Relaxed surfaces of Ca2As2O7 (C2/m)

Miller indices refer to the conventional cell with roughly a = 7.1 Å, b = 9.3 Å, c = 4.9 Å, beta = 101.3°. A slab's termination, or an adsorbate's site, needn't be the most stable one. Unless it was free, the lattice is the bulk crystal's, which may come from another functional.

A (110) slab (4 As, 4 Ca and 14 O atoms), relaxed in r2SCAN with the first 14 atoms held:
22
Lattice="4.9078 0 0 0.7037 5.8056 0 0 0 24.8414" pbc="T T F"
O 2.389 1.624 6.146
O 4.658 5.097 6.462
Ca 0.879 3.18 6.76
As 3.339 0.679 7.13
O 4.473 1.7 7.863
O 2.297 0.218 8.473
O 1.472 3.721 8.862
As 2.394 4.872 9.648
Ca 4.908 2.294 10.096
O 0.768 0.151 10.523
O 3.67 4.232 10.509
O 3.436 1.525 11.818
O 1.238 3.25 11.832
Ca 4.908 5.188 12.246
As 2.462 2.529 12.714
O 3.302 3.716 13.547
O 1.791 1.305 13.769
O 5.244 5.758 14.516
As 0.813 0.947 15.202
Ca 3.964 4.252 15.6
O 5.185 2.381 15.838
O 1.763 0.021 16.2

A (110) slab with H added as an adsorbate (8 As, 8 Ca, 1 H and 28 O atoms, net moment 1 μB), relaxed in r2SCAN with the first 28 atoms held:
45
Lattice="-4.2041 5.8056 0 -5.6114 -5.8056 0 0 0 24.8414" pbc="T T F"
O -7.427 1.624 6.146
O -2.519 1.624 6.146
O -5.861 -0.708 6.462
O -0.953 -0.708 6.462
Ca -4.733 -2.626 6.76
Ca -4.029 3.18 6.76
As -6.476 0.679 7.13
As -1.569 0.679 7.13
O -6.046 -4.106 7.863
O -5.342 1.7 7.863
O -7.519 0.218 8.473
O -2.611 0.218 8.473
O -4.139 -2.084 8.862
O -3.436 3.721 8.862
As -8.125 -0.933 9.648
As -3.217 -0.933 9.648
Ca -5.611 -3.511 10.096
Ca -4.908 2.294 10.096
O -6.849 -1.573 10.509
O -1.941 -1.573 10.509
O -9.047 0.151 10.523
O -4.139 0.151 10.523
O -4.374 -2.556 11.832
O -6.38 1.525 11.818
O -1.472 1.525 11.818
O -3.67 3.25 11.832
Ca -5.611 -0.617 12.246
Ca -0.704 -0.617 12.246
As -7.389 2.486 12.713
As -2.447 2.524 12.729
O -7.207 -2.063 13.523
O -2.361 -2.166 13.612
O -8.22 1.233 13.638
O -3.038 1.337 13.847
O -5.358 0.054 14.435
O -0.36 -0.172 14.715
As -4.785 -4.878 15.201
As -4.357 1.168 15.263
Ca -6.475 -1.531 15.542
Ca -2.044 -1.385 15.659
O -5.292 -3.421 15.813
O -7.859 0.17 16.171
O -3.527 0.152 16.335
O -5.761 2.175 16.32
H -6.502 1.533 16.396

A (110) slab with H added as an adsorbate (8 As, 8 Ca, 1 H and 28 O atoms, net moment 1 μB), relaxed in r2SCAN with the first 28 atoms held:
45
Lattice="-4.2041 5.8056 0 -5.6114 -5.8056 0 0 0 24.8414" pbc="T T F"
O -7.427 1.624 6.146
O -2.519 1.624 6.146
O -5.861 -0.708 6.462
O -0.953 -0.708 6.462
Ca -4.733 -2.626 6.76
Ca -4.029 3.18 6.76
As -6.476 0.679 7.13
As -1.569 0.679 7.13
O -6.046 -4.106 7.863
O -5.342 1.7 7.863
O -7.519 0.218 8.473
O -2.611 0.218 8.473
O -4.139 -2.084 8.862
O -3.436 3.721 8.862
As -8.125 -0.933 9.648
As -3.217 -0.933 9.648
Ca -5.611 -3.511 10.096
Ca -4.908 2.294 10.096
O -6.849 -1.573 10.509
O -1.941 -1.573 10.509
O -9.047 0.151 10.523
O -4.139 0.151 10.523
O -4.374 -2.556 11.832
O -6.38 1.525 11.818
O -1.472 1.525 11.818
O -3.67 3.25 11.832
Ca -5.611 -0.617 12.246
Ca -0.704 -0.617 12.246
As -7.408 2.458 12.72
As -2.404 2.61 12.719
O -7.05 -2.014 13.431
O -8.202 1.161 13.623
O -2.32 -2.301 13.679
O -3.295 1.972 14.065
O -4.755 -0.446 14.427
O -4.444 5.322 14.557
As -8.944 0.646 15.155
As -3.522 0.39 15.27
Ca -5.161 3.309 15.424
Ca -6.242 -1.744 15.506
O -5.444 -3.828 15.847
O -7.793 -0.16 16.043
O -2.844 -1.119 16.4
O -4.285 1.385 16.401
H -2.789 -0.713 17.276

A (110) slab (8 As, 8 Ca and 28 O atoms), relaxed in r2SCAN with the first 28 atoms held:
44
Lattice="-4.2041 5.8056 0 -5.6114 -5.8056 0 0 0 24.8414" pbc="T T F"
O -7.427 1.624 6.146
O -2.519 1.624 6.146
O -5.861 -0.708 6.462
O -0.953 -0.708 6.462
Ca -4.733 -2.626 6.76
Ca -4.029 3.18 6.76
As -6.476 0.679 7.13
As -1.569 0.679 7.13
O -6.046 -4.106 7.863
O -5.342 1.7 7.863
O -7.519 0.218 8.473
O -2.611 0.218 8.473
O -4.139 -2.084 8.862
O -3.436 3.721 8.862
As -8.125 -0.933 9.648
As -3.217 -0.933 9.648
Ca -5.611 -3.511 10.096
Ca -4.908 2.294 10.096
O -6.849 -1.573 10.509
O -1.941 -1.573 10.509
O -9.047 0.151 10.523
O -4.139 0.151 10.523
O -4.374 -2.556 11.832
O -6.38 1.525 11.818
O -1.472 1.525 11.818
O -3.67 3.25 11.832
Ca -5.611 -0.617 12.246
Ca -0.704 -0.617 12.246
As -7.353 2.529 12.713
As -2.444 2.53 12.713
O -7.215 -2.087 13.544
O -2.31 -2.088 13.546
O -8.021 1.303 13.769
O -3.112 1.31 13.775
O -5.27 -0.052 14.516
O -0.359 -0.054 14.519
As -4.79 -4.862 15.202
As -4.093 0.949 15.203
Ca -6.551 -1.559 15.599
Ca -1.648 -1.553 15.6
O -5.329 -3.43 15.839
O -4.635 2.38 15.841
O -8.041 0.021 16.201
O -3.142 0.024 16.203

A (110) slab with H added as an adsorbate (8 As, 8 Ca, 1 H and 28 O atoms, net moment 1 μB), relaxed in HSE06+D4 with the first 28 atoms held:
45
Lattice="-4.2041 5.8056 0 -5.6114 -5.8056 0 0 0 24.8414" pbc="T T F"
O -7.427 1.624 6.146
O -2.519 1.624 6.146
O -5.861 -0.708 6.462
O -0.953 -0.708 6.462
Ca -4.733 -2.626 6.76
Ca -4.029 3.18 6.76
As -6.476 0.679 7.13
As -1.569 0.679 7.13
O -6.046 -4.106 7.863
O -5.342 1.7 7.863
O -7.519 0.218 8.473
O -2.611 0.218 8.473
O -4.139 -2.084 8.862
O -3.436 3.721 8.862
As -8.125 -0.933 9.648
As -3.217 -0.933 9.648
Ca -5.611 -3.511 10.096
Ca -4.908 2.294 10.096
O -6.849 -1.573 10.509
O -1.941 -1.573 10.509
O -9.047 0.151 10.523
O -4.139 0.151 10.523
O -4.374 -2.556 11.832
O -6.38 1.525 11.818
O -1.472 1.525 11.818
O -3.67 3.25 11.832
Ca -5.611 -0.617 12.246
Ca -0.704 -0.617 12.246
As -7.406 2.461 12.71
As -2.403 2.61 12.704
O -7.054 -2.016 13.412
O -8.198 1.183 13.619
O -2.323 -2.301 13.666
O -3.28 1.962 14.039
O -4.764 -0.431 14.416
O -4.438 5.338 14.533
As -8.944 0.66 15.129
As -3.527 0.407 15.236
Ca -5.162 3.325 15.401
Ca -6.253 -1.739 15.474
O -5.449 -3.82 15.816
O -7.797 -0.146 16.012
O -2.828 -1.055 16.378
O -4.275 1.414 16.359
H -2.783 -0.634 17.244

A (110) slab (8 As, 8 Ca and 28 O atoms), relaxed in HSE06+D4 with the first 28 atoms held:
44
Lattice="-4.2041 5.8056 0 -5.6114 -5.8056 0 0 0 24.8414" pbc="T T F"
O -7.427 1.624 6.146
O -2.519 1.624 6.146
O -5.861 -0.708 6.462
O -0.953 -0.708 6.462
Ca -4.733 -2.626 6.76
Ca -4.029 3.18 6.76
As -6.476 0.679 7.13
As -1.569 0.679 7.13
O -6.046 -4.106 7.863
O -5.342 1.7 7.863
O -7.519 0.218 8.473
O -2.611 0.218 8.473
O -4.139 -2.084 8.862
O -3.436 3.721 8.862
As -8.125 -0.933 9.648
As -3.217 -0.933 9.648
Ca -5.611 -3.511 10.096
Ca -4.908 2.294 10.096
O -6.849 -1.573 10.509
O -1.941 -1.573 10.509
O -9.047 0.151 10.523
O -4.139 0.151 10.523
O -4.374 -2.556 11.832
O -6.38 1.525 11.818
O -1.472 1.525 11.818
O -3.67 3.25 11.832
Ca -5.611 -0.617 12.246
Ca -0.704 -0.617 12.246
As -7.352 2.531 12.702
As -2.444 2.531 12.702
O -7.218 -2.091 13.529
O -2.31 -2.091 13.529
O -8.031 1.336 13.767
O -3.123 1.336 13.767
O -5.262 -0.05 14.496
O -0.354 -0.05 14.496
As -4.798 -4.853 15.179
As -4.094 0.952 15.179
Ca -6.553 -1.552 15.567
Ca -1.645 -1.552 15.567
O -5.355 -3.435 15.818
O -4.651 2.371 15.818
O -8.045 0.028 16.165
O -3.137 0.028 16.165

A (110) slab with H added as an adsorbate (8 As, 8 Ca, 1 H and 28 O atoms, net moment 1 μB), relaxed in HSE06+D4 with the first 28 atoms held:
45
Lattice="-4.2041 5.8056 0 -5.6114 -5.8056 0 0 0 24.8414" pbc="T T F"
O -7.427 1.624 6.146
O -2.519 1.624 6.146
O -5.861 -0.708 6.462
O -0.953 -0.708 6.462
Ca -4.733 -2.626 6.76
Ca -4.029 3.18 6.76
As -6.476 0.679 7.13
As -1.569 0.679 7.13
O -6.046 -4.106 7.863
O -5.342 1.7 7.863
O -7.519 0.218 8.473
O -2.611 0.218 8.473
O -4.139 -2.084 8.862
O -3.436 3.721 8.862
As -8.125 -0.933 9.648
As -3.217 -0.933 9.648
Ca -5.611 -3.511 10.096
Ca -4.908 2.294 10.096
O -6.849 -1.573 10.509
O -1.941 -1.573 10.509
O -9.047 0.151 10.523
O -4.139 0.151 10.523
O -4.374 -2.556 11.832
O -6.38 1.525 11.818
O -1.472 1.525 11.818
O -3.67 3.25 11.832
Ca -5.611 -0.617 12.246
Ca -0.704 -0.617 12.246
As -7.383 2.494 12.7
As -2.45 2.521 12.717
O -7.218 -2.075 13.516
O -2.358 -2.158 13.589
O -8.19 1.263 13.649
O -3.063 1.341 13.812
O -5.346 0.035 14.427
O -0.344 -0.162 14.68
As -4.785 -4.865 15.18
As -4.348 1.162 15.228
Ca -6.494 -1.529 15.52
Ca -2.029 -1.378 15.625
O -5.316 -3.42 15.788
O -7.869 0.185 16.154
O -3.501 0.169 16.297
H -6.492 1.532 16.324
O -5.747 2.166 16.254
